Relaxed point defects in Zn2GeSiP4 (I-4)

Each is one defect in a periodic cell, named by the atoms that it adds and removes. Nearby atoms may have rearranged, and its site needn't be the most stable one. Unless it was free, the lattice is the bulk crystal's, which may come from another functional.

Pb in place of one Zn atom (Ge6P24PbSi6Zn11, charge +2), loosely relaxed in r2SCAN:
48
Lattice="2.7064 -8.1193 -5.2975 2.7064 8.1193 -5.2975 8.1193 -2.7064 5.2975" pbc="T T T"
Zn 5.407 -2.712 -7.956
Si 8.144 -0.038 -7.917
P 4.022 -4.124 -6.668
P 6.788 -1.31 -6.658
P 3.901 1.185 -6.54
Ge 5.452 -5.38 -5.35
Zn 2.755 -2.676 -5.348
Zn 8.118 -2.722 -5.31
Ge 5.446 -0.04 -5.256
Ge 10.78 -0.044 -5.344
Zn 8.176 2.66 -5.236
Ge 5.384 5.452 -5.249
P 4.205 -6.922 -4.073
P 6.719 -4.033 -3.941
P 12.12 -4.04 -3.949
P 4.108 -1.396 -3.928
P 9.505 -1.388 -3.949
P 6.714 1.392 -3.939
P 4.116 4.019 -3.944
Zn 8.128 -5.428 -2.667
Si 10.777 -2.753 -2.703
Si 5.464 -2.67 -2.68
Si 5.42 2.709 -2.655
Pb 2.713 -5.413 -2.641
Zn 2.718 0.021 -2.646
Zn 8.124 0.01 -2.646
Si 10.791 2.741 -2.617
Zn 8.109 5.405 -2.643
P 9.498 -9.419 -1.368
P 6.729 -6.817 -1.369
P 9.49 -4.013 -1.364
P 1.339 -1.408 -1.369
P 4.115 1.41 -1.364
P 9.503 1.41 -1.356
P 6.732 4.001 -1.359
P 6.746 -1.397 -1.345
P 4.225 -3.902 -1.23
Zn 10.768 5.364 -0.053
Ge 8.127 -2.701 -0.002
Zn 5.42 0.009 0.004
Zn 10.775 0.038 0.047
Ge 8.109 2.702 -0.01
P 9.317 -6.626 1.239
P 6.826 1.316 1.347
P 6.828 -4.075 1.366
P 4.018 -1.307 1.365
P 9.409 -1.325 1.371
Si 8.107 -0.004 2.637

Pb in place of one Zn atom (Ge6P24PbSi6Zn11), loosely relaxed in r2SCAN:
48
Lattice="2.7064 -8.1193 -5.2975 2.7064 8.1193 -5.2975 8.1193 -2.7064 5.2975" pbc="T T T"
Si 8.112 -0.04 -7.979
Zn 5.422 -2.725 -7.939
P 6.808 -1.319 -6.653
P 4.054 -4.163 -6.643
P 3.933 1.159 -6.509
Zn 2.833 -2.659 -5.351
Ge 5.483 -5.44 -5.321
Zn 8.138 -2.702 -5.278
Ge 5.447 -0.043 -5.26
Zn 2.689 2.714 -5.254
Zn 8.144 2.687 -5.266
P 4.236 -6.954 -4.088
P 6.734 -4.034 -3.932
P 12.124 -4.034 -3.923
P 4.149 -1.412 -3.898
P 9.542 -1.362 -3.927
P 6.732 1.384 -3.937
P 4.135 4.017 -3.94
Pb 2.505 -5.278 -2.925
Si 5.443 2.704 -2.653
Zn 8.11 -5.443 -2.638
Si 5.458 -2.712 -2.625
Si 10.794 -2.729 -2.646
Zn 2.714 0.005 -2.648
Zn 8.141 0.019 -2.627
Zn 8.064 5.464 -2.618
P 6.664 -6.837 -1.407
P 9.496 -4.03 -1.366
P 1.314 -1.419 -1.387
P 6.773 -1.404 -1.352
P 4.142 1.394 -1.373
P 9.485 -9.395 -1.33
P 4.182 -3.944 -1.262
P 9.525 1.419 -1.343
P 6.74 3.992 -1.33
Ge 8.043 -8.09 -0.057
Ge 2.704 -2.688 0.013
Ge 8.108 -2.729 0.013
Zn 5.436 -0.022 0.002
Ge 8.123 2.693 0.019
Zn 10.793 5.363 -0.049
P 8.97 -6.197 0.863
P 6.717 -4.001 1.39
P 4.011 -1.319 1.358
P 9.405 -1.327 1.369
P 6.822 1.306 1.366
Si 8.022 -5.325 2.631
Si 8.11 -0.019 2.656

Pb in place of one Zn atom (Ge6P24PbSi6Zn11, charge +1, atomic moments summing to 0.5 μB), loosely relaxed in r2SCAN:
48
Lattice="2.7064 -8.1193 -5.2975 2.7064 8.1193 -5.2975 8.1193 -2.7064 5.2975" pbc="T T T"
Zn 5.403 -2.709 -7.956
Si 8.143 -0.038 -7.957
P 4.02 -4.124 -6.66
P 6.788 -1.299 -6.669
P 3.854 1.149 -6.498
Ge 5.463 -5.393 -5.355
Zn 2.751 -2.651 -5.358
Zn 8.109 -2.704 -5.306
Ge 5.429 -0.036 -5.266
Ge 10.76 -0.004 -5.348
Zn 8.155 2.681 -5.254
P 4.267 -6.98 -4.141
P 9.508 -1.375 -3.95
P 6.716 1.391 -3.951
P 4.116 4.033 -3.955
P 6.707 -4.019 -3.943
P 12.107 -4.03 -3.943
P 4.116 -1.398 -3.923
Pb 2.685 -5.417 -2.709
Zn 8.099 -5.432 -2.674
Si 5.458 -2.666 -2.652
Si 10.763 -2.748 -2.679
Zn 2.708 0.025 -2.657
Si 5.427 2.718 -2.674
Zn 8.136 0.028 -2.648
Zn 8.095 5.417 -2.644
P 9.478 -9.401 -1.357
P 6.693 -6.815 -1.386
P 9.459 -4.022 -1.379
P 1.322 -1.405 -1.385
P 6.764 -1.373 -1.357
P 4.123 1.421 -1.39
P 9.505 1.435 -1.358
P 6.723 4.008 -1.356
P 4.231 -3.871 -1.214
Zn 10.758 5.364 -0.063
Ge 2.688 -2.656 0.031
Ge 8.113 -2.696 -0.005
Zn 5.416 0.01 -0.01
Zn 10.769 0.045 0.045
Ge 8.1 2.71 -0.006
P 9.239 -6.532 1.172
P 6.815 1.319 1.347
P 6.791 -4.047 1.364
P 4.031 -1.314 1.361
P 9.393 -1.311 1.371
Si 8.065 -5.352 2.646
Si 8.095 0.002 2.646
